Relaxed structures from a DFT study of these cases:
- a single Au adatom on bare cubic TaN(100), distorted
- a 2-atom Au cluster on bare cubic TaN(100), distorted
- a 3-atom Au cluster on bare cubic TaN(100), distorted
- a 4-atom Au cluster on bare cubic TaN(100), distorted
- a 5-atom Au cluster on bare cubic TaN(100), distorted
- a 6-atom Au cluster on bare cubic TaN(100), distorted

They can include metastable forms and reference structures, such as a clean host or a free molecule. Learned potentials proposed many of the starting structures, and made any amorphous part.

A slab (Au4N48Ta48, net moment 0.3 μB), relaxed in RPBE with the first 32 atoms held:
100
Lattice="12.4087 0 0 0 12.4087 0 0 0 23.4" pbc="T T F"
N 0 0 2
N 3.102 0 2
N 6.204 0 2
N 9.307 0 2
Ta 1.551 1.551 2
Ta 4.653 1.551 2
Ta 7.755 1.551 2
Ta 10.858 1.551 2
N 0 3.102 2
N 3.102 3.102 2
N 6.204 3.102 2
N 9.307 3.102 2
Ta 1.551 4.653 2
Ta 4.653 4.653 2
Ta 7.755 4.653 2
Ta 10.858 4.653 2
N 0 6.204 2
N 3.102 6.204 2
N 6.204 6.204 2
N 9.307 6.204 2
Ta 1.551 7.755 2
Ta 4.653 7.755 2
Ta 7.755 7.755 2
Ta 10.858 7.755 2
N 0 9.306 2
N 3.102 9.306 2
N 6.204 9.306 2
N 9.307 9.306 2
Ta 1.551 10.858 2
Ta 4.653 10.858 2
Ta 7.755 10.858 2
Ta 10.858 10.858 2
Ta 9.165 0 4.133
N 4.644 1.371 4.141
N 10.849 1.417 4.114
N 4.645 11.038 4.14
N 10.849 10.991 4.114
Ta 0.121 0 4.207
Ta 2.925 0 4.169
N 1.55 1.724 4.152
N 7.753 1.703 4.168
Ta 3.244 3.093 4.192
Ta 9.423 3.108 4.191
N 1.536 4.473 4.175
N 7.737 4.506 4.181
N 4.618 4.809 4.168
N 10.864 4.8 4.196
Ta 2.93 6.204 4.168
Ta 9.181 6.204 4.183
N 4.618 7.599 4.168
N 10.864 7.608 4.196
N 1.536 7.935 4.175
N 7.737 7.902 4.181
Ta 3.244 9.315 4.192
Ta 9.423 9.3 4.191
N 1.55 10.684 4.152
N 7.753 10.705 4.168
Ta 6.079 3.085 4.274
Ta 0.114 6.204 4.286
Ta 6.272 6.204 4.286
Ta 6.078 9.323 4.274
Ta 6.336 0 4.356
Ta 12.287 3.072 4.379
Ta 12.287 9.336 4.379
N 9.354 0 6.259
Ta 4.689 1.62 6.281
Ta 10.924 4.631 6.34
Ta 1.511 4.676 6.311
Ta 4.744 4.708 6.322
Ta 7.663 4.729 6.321
Ta 1.511 7.733 6.311
Ta 4.744 7.7 6.322
Ta 7.663 7.68 6.321
Ta 10.924 7.777 6.34
Ta 4.689 10.789 6.281
N 3.104 0 6.358
N 12.26 0 6.376
Ta 7.653 1.431 6.447
Ta 1.452 1.496 6.405
Ta 10.889 1.684 6.449
N 9.252 3.138 6.45
N 9.252 9.27 6.45
Ta 10.889 10.724 6.449
Ta 1.452 10.912 6.405
Ta 7.654 10.978 6.447
N 3.116 3.119 6.508
N 9.304 6.204 6.53
N 3.116 9.289 6.508
N 3.097 6.204 6.551
N 6.027 0 6.679
N 6.222 3.114 6.723
N 0.071 3.159 6.742
N 0.071 9.249 6.742
N 6.221 9.294 6.723
N 12.402 6.204 6.782
N 6.188 6.204 6.964
Au 8.292 0 8.84
Au 1.13 0 8.854
Au 10.839 1.476 9.134
Au 10.839 10.932 9.134

A slab (Au4N48Ta48, net moment 0.8 μB), relaxed in r2SCAN+rVV10 with the first 32 atoms held:
100
Lattice="12.4087 0 0 0 12.4087 0 0 0 23.4" pbc="T T F"
N 0 0 2
N 3.102 0 2
N 6.204 0 2
N 9.307 0 2
Ta 1.551 1.551 2
Ta 4.653 1.551 2
Ta 7.755 1.551 2
Ta 10.858 1.551 2
N 0 3.102 2
N 3.102 3.102 2
N 6.204 3.102 2
N 9.307 3.102 2
Ta 1.551 4.653 2
Ta 4.653 4.653 2
Ta 7.755 4.653 2
Ta 10.858 4.653 2
N 0 6.204 2
N 3.102 6.204 2
N 6.204 6.204 2
N 9.307 6.204 2
Ta 1.551 7.755 2
Ta 4.653 7.755 2
Ta 7.755 7.755 2
Ta 10.858 7.755 2
N 0 9.306 2
N 3.102 9.306 2
N 6.204 9.306 2
N 9.307 9.306 2
Ta 1.551 10.858 2
Ta 4.653 10.858 2
Ta 7.755 10.858 2
Ta 10.858 10.858 2
N 10.774 4.664 4.049
N 4.537 1.538 4.074
N 7.636 1.645 4.147
N 11.11 1.565 4.09
Ta 9.374 2.9 4.142
N 7.793 4.438 4.119
N 4.662 4.779 4.089
Ta 2.931 6.039 4.144
Ta 0.149 6.052 4.136
Ta 9.141 6.17 4.117
N 4.63 7.541 4.11
N 10.865 7.51 4.075
N 1.567 7.804 4.097
Ta 3.283 9.269 4.137
Ta 9.496 9.28 4.13
N 1.567 10.624 4.119
N 7.839 10.811 4.134
N 4.573 10.993 4.111
Ta 2.917 12.401 4.135
Ta 6.219 0.001 4.234
Ta 9.325 0.159 4.182
N 1.554 1.715 4.185
Ta 0.132 3.315 4.189
Ta 3.025 3.287 4.171
N 7.778 7.921 4.163
Ta 6.074 9.311 4.2
N 10.868 11.005 4.171
Ta 6.064 3.138 4.307
Ta 6.3 6.161 4.268
Ta 12.297 9.247 4.277
Ta 0.137 12.4 4.273
N 1.568 4.662 5.007
Ta 10.849 1.469 6.207
Ta 7.636 4.771 6.235
Ta 7.662 7.704 6.235
Ta 4.771 7.808 6.207
Ta 10.886 7.905 6.183
Ta 1.481 10.96 6.224
Ta 4.795 11.002 6.248
Ta 1.479 1.508 6.263
Ta 4.798 1.501 6.252
Ta 7.632 1.465 6.265
N 3.121 3.021 6.338
N 9.31 3.1 6.338
Ta 10.951 4.6 6.34
N 12.32 6.23 6.319
N 3.134 6.293 6.267
Ta 1.458 7.755 6.35
N 3.126 9.328 6.317
Ta 10.958 10.908 6.257
Ta 7.63 11.017 6.262
N 3.112 0.002 6.442
N 0.032 3.051 6.424
Ta 4.674 4.644 6.367
N 9.288 6.224 6.364
N 9.299 9.354 6.371
N 9.297 12.382 6.51
N 6.272 3.105 6.616
N 0.033 9.369 6.626
N 6.262 9.373 6.556
N 6.151 6.24 6.709
N 12.391 0.021 6.765
N 6.198 0.02 7.026
Ta 1.53 4.806 7.023
Au 3.57 4.591 8.842
Au 11.845 4.613 8.871
Au 1.521 6.859 8.876
Au 1.513 4.717 10.605

A slab (Au4N48Ta48, net moment 0.6 μB), relaxed in RPBE with the first 32 atoms held:
100
Lattice="12.4087 0 0 0 12.4087 0 0 0 23.4" pbc="T T F"
N 0 0 2
N 3.102 0 2
N 6.204 0 2
N 9.307 0 2
Ta 1.551 1.551 2
Ta 4.653 1.551 2
Ta 7.755 1.551 2
Ta 10.858 1.551 2
N 0 3.102 2
N 3.102 3.102 2
N 6.204 3.102 2
N 9.307 3.102 2
Ta 1.551 4.653 2
Ta 4.653 4.653 2
Ta 7.755 4.653 2
Ta 10.858 4.653 2
N 0 6.204 2
N 3.102 6.204 2
N 6.204 6.204 2
N 9.307 6.204 2
Ta 1.551 7.755 2
Ta 4.653 7.755 2
Ta 7.755 7.755 2
Ta 10.858 7.755 2
N 0 9.306 2
N 3.102 9.306 2
N 6.204 9.306 2
N 9.307 9.306 2
Ta 1.551 10.858 2
Ta 4.653 10.858 2
Ta 7.755 10.858 2
Ta 10.858 10.858 2
N 11.029 1.616 4.148
N 10.791 4.658 4.106
N 11.006 7.595 4.113
N 1.542 7.806 4.13
N 4.602 10.964 4.149
Ta 9.309 0.125 4.222
N 1.521 1.631 4.171
N 4.598 1.608 4.154
N 7.628 1.611 4.15
Ta 9.317 2.954 4.189
Ta 2.982 3.249 4.21
Ta 0.137 3.282 4.225
N 7.884 4.606 4.17
N 4.605 4.701 4.161
Ta 0.156 6.049 4.178
Ta 2.947 6.063 4.187
Ta 9.28 6.29 4.233
N 4.612 7.581 4.157
N 7.684 7.841 4.194
Ta 9.414 9.207 4.207
Ta 3.224 9.297 4.186
N 1.566 10.719 4.17
N 7.825 10.793 4.196
N 10.787 10.916 4.2
Ta 2.998 12.403 4.225
Ta 6.238 6.149 4.334
Ta 6.09 9.309 4.259
Ta 0.026 12.381 4.296
Ta 6.215 12.394 4.292
Ta 6.181 3.215 4.352
Ta 12.327 9.296 4.357
N 1.57 4.662 5.055
Ta 10.908 1.422 6.329
Ta 1.46 1.46 6.331
Ta 4.771 1.451 6.346
Ta 7.64 4.725 6.349
Ta 7.676 7.697 6.349
Ta 4.755 7.776 6.314
Ta 10.806 7.855 6.294
Ta 7.64 1.446 6.351
N 3.12 3.011 6.387
N 9.317 3.086 6.417
N 12.347 6.247 6.403
N 3.124 6.272 6.375
Ta 1.492 7.777 6.444
N 3.109 9.331 6.43
Ta 10.959 10.946 6.376
Ta 1.446 10.969 6.358
Ta 4.768 10.966 6.352
Ta 7.651 10.959 6.359
N 0.019 3.069 6.481
Ta 10.92 4.65 6.455
Ta 4.663 4.661 6.486
N 9.262 9.355 6.513
N 9.291 6.211 6.56
N 3.111 12.397 6.59
N 9.287 12.391 6.617
N 6.223 3.084 6.695
N 6.233 9.336 6.693
N 12.386 9.346 6.721
N 6.179 6.23 6.881
N 12.399 0.014 7.068
Ta 1.51 4.811 7.107
N 6.208 12.402 7.112
Au 3.517 4.547 9.023
Au 11.833 4.608 9.042
Au 1.519 6.908 9.035
Au 1.475 4.807 10.929

A slab (Au5N48Ta48), relaxed in PBEsol with the first 32 atoms held:
101
Lattice="12.4087 0 0 0 12.4087 0 0 0 23.4" pbc="T T F"
N 0 0 2
N 3.102 0 2
N 6.204 0 2
N 9.307 0 2
Ta 1.551 1.551 2
Ta 4.653 1.551 2
Ta 7.755 1.551 2
Ta 10.858 1.551 2
N 0 3.102 2
N 3.102 3.102 2
N 6.204 3.102 2
N 9.307 3.102 2
Ta 1.551 4.653 2
Ta 4.653 4.653 2
Ta 7.755 4.653 2
Ta 10.858 4.653 2
N 0 6.204 2
N 3.102 6.204 2
N 6.204 6.204 2
N 9.307 6.204 2
Ta 1.551 7.755 2
Ta 4.653 7.755 2
Ta 7.755 7.755 2
Ta 10.858 7.755 2
N 0 9.306 2
N 3.102 9.306 2
N 6.204 9.306 2
N 9.307 9.306 2
Ta 1.551 10.858 2
Ta 4.653 10.858 2
Ta 7.755 10.858 2
Ta 10.858 10.858 2
N 10.766 1.436 4.103
N 4.583 1.465 4.133
N 1.62 1.619 4.129
N 7.826 1.722 4.118
Ta 3.208 3.206 4.133
Ta 9.455 3.158 4.143
N 1.467 4.58 4.132
N 7.731 4.598 4.097
N 4.809 4.812 4.09
N 10.856 4.859 4.107
Ta 9.13 6.348 4.135
Ta 6.373 6.372 4.133
N 4.599 7.731 4.097
N 10.765 7.697 4.135
N 1.721 7.829 4.118
Ta 6.349 9.13 4.134
Ta 9.171 9.169 4.148
Ta 3.16 9.456 4.143
N 1.438 10.765 4.103
N 7.7 10.763 4.135
N 10.811 10.813 4.098
N 4.861 10.856 4.107
Ta 0.014 0.013 4.203
Ta 6.306 0.03 4.246
Ta 6.104 3.119 4.219
Ta 12.278 3.099 4.179
Ta 3.116 6.106 4.217
Ta 0.031 6.304 4.246
Ta 12.375 9.172 4.182
Ta 3.1 12.278 4.178
Ta 9.17 12.376 4.181
N 7.777 7.777 4.971
Ta 1.456 1.456 6.233
Ta 4.726 1.513 6.224
Ta 7.685 1.47 6.214
Ta 10.965 1.454 6.219
Ta 10.934 4.624 6.205
Ta 1.513 4.725 6.223
Ta 1.469 7.684 6.214
Ta 4.624 10.932 6.205
Ta 1.454 10.964 6.219
Ta 10.96 10.959 6.213
Ta 4.599 4.597 6.349
Ta 7.731 4.663 6.286
N 6.191 6.192 6.288
N 9.322 6.15 6.285
Ta 4.663 7.733 6.286
Ta 10.906 7.713 6.328
N 6.151 9.322 6.286
N 9.377 9.376 6.268
Ta 7.712 10.906 6.328
N 3.049 3.049 6.36
N 9.341 3.071 6.359
N 3.071 9.34 6.36
N 3.077 0.036 6.509
N 9.316 0.014 6.477
N 0.037 3.076 6.51
N 6.221 3.065 6.484
N 3.066 6.22 6.481
N 0.015 9.315 6.479
N 12.395 6.168 6.658
N 6.168 12.395 6.657
N 0.004 0.004 6.854
Ta 7.718 7.718 7.006
Au 9.723 7.654 8.824
Au 7.655 9.723 8.824
Au 4.919 4.919 8.919
Au 7.667 5.615 8.87
Au 5.614 7.667 8.869

A slab (Au5N48Ta48), relaxed in PBEsol with the first 32 atoms held:
101
Lattice="12.4087 0 0 0 12.4087 0 0 0 23.4" pbc="T T F"
N 0 0 2
N 3.102 0 2
N 6.204 0 2
N 9.307 0 2
Ta 1.551 1.551 2
Ta 4.653 1.551 2
Ta 7.755 1.551 2
Ta 10.858 1.551 2
N 0 3.102 2
N 3.102 3.102 2
N 6.204 3.102 2
N 9.307 3.102 2
Ta 1.551 4.653 2
Ta 4.653 4.653 2
Ta 7.755 4.653 2
Ta 10.858 4.653 2
N 0 6.204 2
N 3.102 6.204 2
N 6.204 6.204 2
N 9.307 6.204 2
Ta 1.551 7.755 2
Ta 4.653 7.755 2
Ta 7.755 7.755 2
Ta 10.858 7.755 2
N 0 9.306 2
N 3.102 9.306 2
N 6.204 9.306 2
N 9.307 9.306 2
Ta 1.551 10.858 2
Ta 4.653 10.858 2
Ta 7.755 10.858 2
Ta 10.858 10.858 2
N 4.482 1.48 4.085
N 11.034 1.498 4.085
N 1.553 1.694 4.102
N 7.74 1.731 4.123
Ta 0.102 3.276 4.142
Ta 3.025 3.281 4.145
N 7.743 4.428 4.108
N 4.655 4.777 4.09
N 10.861 4.758 4.078
Ta 0.176 6.081 4.143
Ta 2.926 6.077 4.145
N 10.852 7.54 4.093
N 4.649 7.555 4.099
N 1.554 7.829 4.085
N 7.766 7.87 4.112
N 1.548 10.637 4.111
N 7.786 10.795 4.133
N 4.61 11.008 4.11
N 10.869 11.009 4.13
Ta 0.158 0.003 4.226
Ta 6.245 0.069 4.184
Ta 9.265 0.088 4.165
Ta 6.047 3.079 4.223
Ta 9.447 3.066 4.204
Ta 6.304 6.143 4.211
Ta 9.194 6.133 4.172
Ta 3.22 9.262 4.162
Ta 6.085 9.301 4.192
Ta 9.453 9.291 4.152
Ta 12.295 9.255 4.227
Ta 2.908 12.402 4.154
N 1.553 4.634 4.979
Ta 4.758 1.558 6.192
Ta 7.731 1.552 6.209
Ta 10.782 1.555 6.188
Ta 7.726 4.69 6.196
Ta 4.743 7.849 6.194
Ta 7.722 7.774 6.198
Ta 10.856 7.862 6.191
Ta 1.501 10.852 6.197
Ta 4.734 10.854 6.197
Ta 7.712 10.892 6.211
Ta 10.909 10.86 6.216
Ta 1.516 1.486 6.319
N 3.128 3.054 6.28
N 12.385 3.072 6.292
Ta 4.693 4.623 6.314
Ta 10.822 4.608 6.304
N 12.364 6.221 6.285
N 3.14 6.26 6.263
Ta 1.508 7.762 6.314
N 9.294 6.254 6.446
N 3.144 9.34 6.434
N 3.121 12.381 6.4
N 9.247 3.084 6.505
N 6.207 6.243 6.534
N 9.288 9.35 6.464
N 9.287 12.381 6.501
N 12.366 12.404 6.541
N 6.216 0.004 6.601
N 6.26 3.094 6.556
N 6.256 9.341 6.589
N 12.397 9.333 6.579
Ta 1.53 4.643 7.023
Au 1.543 2.514 8.825
Au 3.643 4.628 8.813
Au 11.819 4.616 8.823
Au 1.539 6.753 8.822
Au 1.528 4.638 10.598

A slab (Au5N48Ta48, net moment 0.1 μB), relaxed in r2SCAN+rVV10 with the first 32 atoms held:
101
Lattice="12.4087 0 0 0 12.4087 0 0 0 23.4" pbc="T T F"
N 0 0 2
N 3.102 0 2
N 6.204 0 2
N 9.307 0 2
Ta 1.551 1.551 2
Ta 4.653 1.551 2
Ta 7.755 1.551 2
Ta 10.858 1.551 2
N 0 3.102 2
N 3.102 3.102 2
N 6.204 3.102 2
N 9.307 3.102 2
Ta 1.551 4.653 2
Ta 4.653 4.653 2
Ta 7.755 4.653 2
Ta 10.858 4.653 2
N 0 6.204 2
N 3.102 6.204 2
N 6.204 6.204 2
N 9.307 6.204 2
Ta 1.551 7.755 2
Ta 4.653 7.755 2
Ta 7.755 7.755 2
Ta 10.858 7.755 2
N 0 9.306 2
N 3.102 9.306 2
N 6.204 9.306 2
N 9.307 9.306 2
Ta 1.551 10.858 2
Ta 4.653 10.858 2
Ta 7.755 10.858 2
Ta 10.858 10.858 2
N 10.775 1.414 4.101
N 1.623 1.623 4.134
N 7.794 1.755 4.119
Ta 9.499 3.142 4.13
Ta 3.229 3.232 4.133
N 7.76 4.608 4.106
N 4.841 4.845 4.071
N 10.821 4.88 4.111
Ta 6.387 6.386 4.123
Ta 9.129 6.38 4.136
N 1.755 7.798 4.125
N 4.609 7.759 4.11
Ta 6.384 9.132 4.133
Ta 3.144 9.499 4.131
N 1.418 10.777 4.104
N 4.881 10.82 4.11
N 10.809 10.81 4.093
Ta 0.013 0.012 4.239
N 4.601 1.477 4.17
Ta 12.259 3.11 4.198
N 1.47 4.599 4.166
Ta 3.135 6.087 4.247
N 10.757 7.715 4.178
Ta 12.396 9.136 4.173
Ta 9.158 9.153 4.158
N 7.722 10.752 4.195
Ta 3.113 12.263 4.196
Ta 9.132 12.393 4.168
Ta 6.312 0.022 4.296
Ta 6.087 3.142 4.264
Ta 0.023 6.312 4.298
N 7.773 7.775 5.001
Ta 7.668 1.436 6.24
Ta 10.996 1.417 6.248
Ta 10.959 4.628 6.218
Ta 1.432 7.668 6.242
Ta 1.418 10.999 6.25
Ta 4.628 10.953 6.216
Ta 10.984 10.98 6.238
Ta 1.416 1.418 6.272
Ta 4.739 1.497 6.265
N 3.043 3.043 6.343
N 9.324 3.092 6.312
Ta 1.505 4.738 6.261
Ta 7.687 4.679 6.317
N 9.321 6.133 6.286
N 6.177 6.18 6.307
Ta 4.682 7.693 6.318
N 3.097 9.324 6.315
N 6.129 9.323 6.289
N 9.394 9.383 6.261
Ta 4.599 4.583 6.369
Ta 10.912 7.684 6.37
Ta 7.676 10.915 6.378
N 3.068 0.045 6.53
N 9.314 0 6.465
N 0.046 3.07 6.531
N 6.239 3.052 6.535
N 3.064 6.239 6.514
N 0.007 9.314 6.474
N 12.39 6.155 6.76
N 6.157 12.387 6.768
Ta 7.717 7.707 7.036
N 12.402 12.403 7.04
Au 7.647 5.574 8.9
Au 5.578 7.647 8.899
Au 9.743 7.645 8.859
Au 7.661 9.732 8.859
Au 4.843 4.84 8.961

A slab (Au5N48Ta48), relaxed in RPBE with the first 32 atoms held:
101
Lattice="12.4087 0 0 0 12.4087 0 0 0 23.4" pbc="T T F"
N 0 0 2
N 3.102 0 2
N 6.204 0 2
N 9.307 0 2
Ta 1.551 1.551 2
Ta 4.653 1.551 2
Ta 7.755 1.551 2
Ta 10.858 1.551 2
N 0 3.102 2
N 3.102 3.102 2
N 6.204 3.102 2
N 9.307 3.102 2
Ta 1.551 4.653 2
Ta 4.653 4.653 2
Ta 7.755 4.653 2
Ta 10.858 4.653 2
N 0 6.204 2
N 3.102 6.204 2
N 6.204 6.204 2
N 9.307 6.204 2
Ta 1.551 7.755 2
Ta 4.653 7.755 2
Ta 7.755 7.755 2
Ta 10.858 7.755 2
N 0 9.306 2
N 3.102 9.306 2
N 6.204 9.306 2
N 9.307 9.306 2
Ta 1.551 10.858 2
Ta 4.653 10.858 2
Ta 7.755 10.858 2
Ta 10.858 10.858 2
N 10.803 1.434 4.146
N 7.754 4.604 4.149
N 4.81 4.8 4.116
N 4.604 7.755 4.144
N 1.44 10.81 4.147
N 10.796 10.807 4.143
N 4.6 1.497 4.194
N 1.61 1.611 4.183
N 7.76 1.698 4.173
Ta 9.438 3.109 4.182
Ta 12.283 3.107 4.242
Ta 3.208 3.211 4.185
N 1.481 4.592 4.193
N 10.803 4.833 4.159
Ta 6.364 6.36 4.182
Ta 9.143 6.361 4.192
N 10.794 7.715 4.181
N 1.691 7.776 4.178
Ta 6.363 9.144 4.191
Ta 9.176 9.17 4.201
Ta 3.11 9.449 4.179
N 4.83 10.799 4.158
N 7.721 10.786 4.191
Ta 3.111 12.291 4.231
Ta 9.18 12.402 4.243
Ta 0.01 0.009 4.288
Ta 6.257 0.016 4.338
Ta 3.124 6.094 4.298
Ta 0.019 6.263 4.349
Ta 12.393 9.196 4.274
Ta 6.101 3.132 4.358
N 7.768 7.769 5.056
Ta 1.436 1.434 6.35
Ta 10.979 1.43 6.342
Ta 7.675 1.455 6.346
Ta 10.952 4.633 6.314
Ta 1.449 7.684 6.339
Ta 1.434 10.97 6.342
Ta 4.666 10.969 6.321
Ta 10.979 10.963 6.337
Ta 4.736 1.5 6.367
N 3.036 3.04 6.447
N 9.328 3.084 6.421
Ta 1.506 4.722 6.352
Ta 7.691 4.673 6.415
N 6.186 6.192 6.408
N 9.312 6.153 6.384
Ta 4.67 7.704 6.409
Ta 10.9 7.703 6.446
N 3.09 9.329 6.408
N 6.152 9.314 6.388
N 9.36 9.361 6.356
Ta 7.687 10.912 6.449
Ta 4.6 4.593 6.497
N 3.077 0.025 6.635
N 9.318 0.004 6.594
N 3.055 6.225 6.615
N 0.016 9.314 6.635
N 0.027 3.073 6.652
N 6.227 3.053 6.67
N 6.171 0 6.935
N 12.395 6.165 6.872
Ta 7.733 7.738 7.14
N 12.407 12.405 7.125
Au 9.807 7.674 9.029
Au 7.675 9.8 9.034
Au 7.651 5.547 9.061
Au 5.516 7.673 9.053
Au 4.737 4.765 9.159

A slab (Au5N48Ta48, net moment 0.1 μB), relaxed in r2SCAN+rVV10 with the first 32 atoms held:
101
Lattice="12.4087 0 0 0 12.4087 0 0 0 23.4" pbc="T T F"
N 0 0 2
N 3.102 0 2
N 6.204 0 2
N 9.307 0 2
Ta 1.551 1.551 2
Ta 4.653 1.551 2
Ta 7.755 1.551 2
Ta 10.858 1.551 2
N 0 3.102 2
N 3.102 3.102 2
N 6.204 3.102 2
N 9.307 3.102 2
Ta 1.551 4.653 2
Ta 4.653 4.653 2
Ta 7.755 4.653 2
Ta 10.858 4.653 2
N 0 6.204 2
N 3.102 6.204 2
N 6.204 6.204 2
N 9.307 6.204 2
Ta 1.551 7.755 2
Ta 4.653 7.755 2
Ta 7.755 7.755 2
Ta 10.858 7.755 2
N 0 9.306 2
N 3.102 9.306 2
N 6.204 9.306 2
N 9.307 9.306 2
Ta 1.551 10.858 2
Ta 4.653 10.858 2
Ta 7.755 10.858 2
Ta 10.858 10.858 2
N 4.567 1.565 4.07
N 7.629 1.623 4.126
N 11.107 1.59 4.115
N 1.566 1.7 4.145
Ta 9.353 2.898 4.137
Ta 0.194 3.29 4.127
Ta 3.014 3.293 4.145
N 10.811 4.639 4.095
N 4.637 4.781 4.123
Ta 0.166 6.059 4.139
Ta 2.917 6.051 4.15
N 10.904 7.519 4.127
N 4.623 7.562 4.133
N 1.573 7.822 4.097
N 7.761 7.907 4.119
Ta 3.281 9.289 4.141
Ta 9.484 9.255 4.121
N 1.558 10.646 4.148
N 7.842 10.814 4.148
N 4.564 11.014 4.11
Ta 2.899 0.013 4.156
Ta 9.337 0.159 4.182
N 7.835 4.491 4.158
Ta 9.208 6.192 4.154
Ta 6.06 9.325 4.183
N 10.872 10.991 4.152
Ta 6.221 12.4 4.238
Ta 0.142 0.005 4.306
Ta 6.11 3.182 4.289
Ta 6.279 6.162 4.28
Ta 12.305 9.249 4.287
N 1.566 4.651 5.01
Ta 4.799 1.481 6.247
Ta 10.842 1.485 6.215
Ta 7.685 7.658 6.221
Ta 4.776 7.769 6.222
Ta 10.889 7.9 6.219
Ta 1.479 10.93 6.248
Ta 4.807 10.996 6.249
Ta 7.621 1.434 6.264
N 3.165 3.052 6.263
N 9.311 3.091 6.332
N 12.353 3.097 6.284
Ta 7.635 4.733 6.262
N 12.36 6.221 6.344
N 3.126 6.28 6.28
N 3.143 9.316 6.324
Ta 10.959 10.888 6.251
Ta 7.636 11.002 6.26
Ta 1.487 1.501 6.376
Ta 4.704 4.663 6.372
Ta 10.898 4.7 6.362
N 9.307 6.217 6.446
Ta 1.459 7.73 6.367
N 9.294 9.348 6.365
N 3.12 12.404 6.425
N 6.266 9.346 6.517
N 9.294 12.376 6.505
N 6.265 3.092 6.611
N 12.366 0.013 6.728
N 6.172 6.238 6.749
N 0.031 9.356 6.655
N 6.191 0.012 7.038
Ta 1.537 4.66 7.045
Au 1.534 2.521 8.864
Au 3.639 4.619 8.861
Au 11.784 4.623 8.882
Au 1.541 6.781 8.884
Au 1.5 4.644 10.673

A slab (Au5N48Ta48), relaxed in RPBE with the first 32 atoms held:
101
Lattice="12.4087 0 0 0 12.4087 0 0 0 23.4" pbc="T T F"
N 0 0 2
N 3.102 0 2
N 6.204 0 2
N 9.307 0 2
Ta 1.551 1.551 2
Ta 4.653 1.551 2
Ta 7.755 1.551 2
Ta 10.858 1.551 2
N 0 3.102 2
N 3.102 3.102 2
N 6.204 3.102 2
N 9.307 3.102 2
Ta 1.551 4.653 2
Ta 4.653 4.653 2
Ta 7.755 4.653 2
Ta 10.858 4.653 2
N 0 6.204 2
N 3.102 6.204 2
N 6.204 6.204 2
N 9.307 6.204 2
Ta 1.551 7.755 2
Ta 4.653 7.755 2
Ta 7.755 7.755 2
Ta 10.858 7.755 2
N 0 9.306 2
N 3.102 9.306 2
N 6.204 9.306 2
N 9.307 9.306 2
Ta 1.551 10.858 2
Ta 4.653 10.858 2
Ta 7.755 10.858 2
Ta 10.858 10.858 2
N 4.596 1.605 4.146
N 11.044 1.6 4.146
N 10.8 4.654 4.122
N 11.015 7.602 4.122
N 1.549 7.81 4.131
Ta 2.97 0.013 4.244
Ta 9.314 0.119 4.234
N 1.509 1.623 4.164
N 7.637 1.603 4.155
Ta 9.316 2.959 4.183
Ta 2.976 3.239 4.198
Ta 0.155 3.269 4.191
N 7.888 4.618 4.168
N 4.594 4.696 4.166
Ta 0.159 6.05 4.185
Ta 2.94 6.054 4.196
N 4.606 7.575 4.154
N 7.675 7.825 4.194
Ta 9.404 9.2 4.198
Ta 3.237 9.294 4.187
Ta 6.08 9.31 4.24
N 1.57 10.716 4.168
N 7.823 10.793 4.195
N 10.803 10.919 4.22
N 4.59 10.98 4.151
Ta 6.185 3.215 4.303
Ta 6.226 6.147 4.343
Ta 9.296 6.293 4.259
Ta 6.215 12.395 4.284
Ta 12.334 9.301 4.353
Ta 0.062 12.385 4.354
N 1.565 4.643 5.066
Ta 4.767 1.444 6.337
Ta 7.631 1.44 6.349
Ta 10.834 1.46 6.305
N 3.147 3.052 6.35
Ta 7.651 4.729 6.343
Ta 4.751 7.764 6.312
Ta 10.818 7.85 6.308
Ta 4.766 10.973 6.346
N 9.29 3.088 6.425
N 12.358 3.096 6.383
Ta 10.883 4.695 6.439
N 12.379 6.226 6.413
N 3.102 6.262 6.379
Ta 7.695 7.691 6.351
N 3.123 9.324 6.431
Ta 1.463 10.921 6.351
Ta 10.923 10.894 6.379
Ta 7.638 10.97 6.359
Ta 1.488 1.511 6.468
Ta 4.693 4.704 6.474
Ta 1.48 7.755 6.454
N 9.252 9.352 6.514
N 6.22 3.091 6.649
N 9.291 6.225 6.608
N 3.106 12.395 6.585
N 9.278 12.38 6.641
N 6.229 9.334 6.66
N 12.384 9.338 6.752
N 12.362 0.001 6.868
N 6.2 6.247 6.89
Ta 1.529 4.668 7.147
N 6.197 12.407 7.123
Au 1.536 2.513 9.03
Au 3.665 4.655 9.031
Au 11.733 4.66 9.035
Au 1.526 6.854 9.041
Au 1.479 4.688 10.926
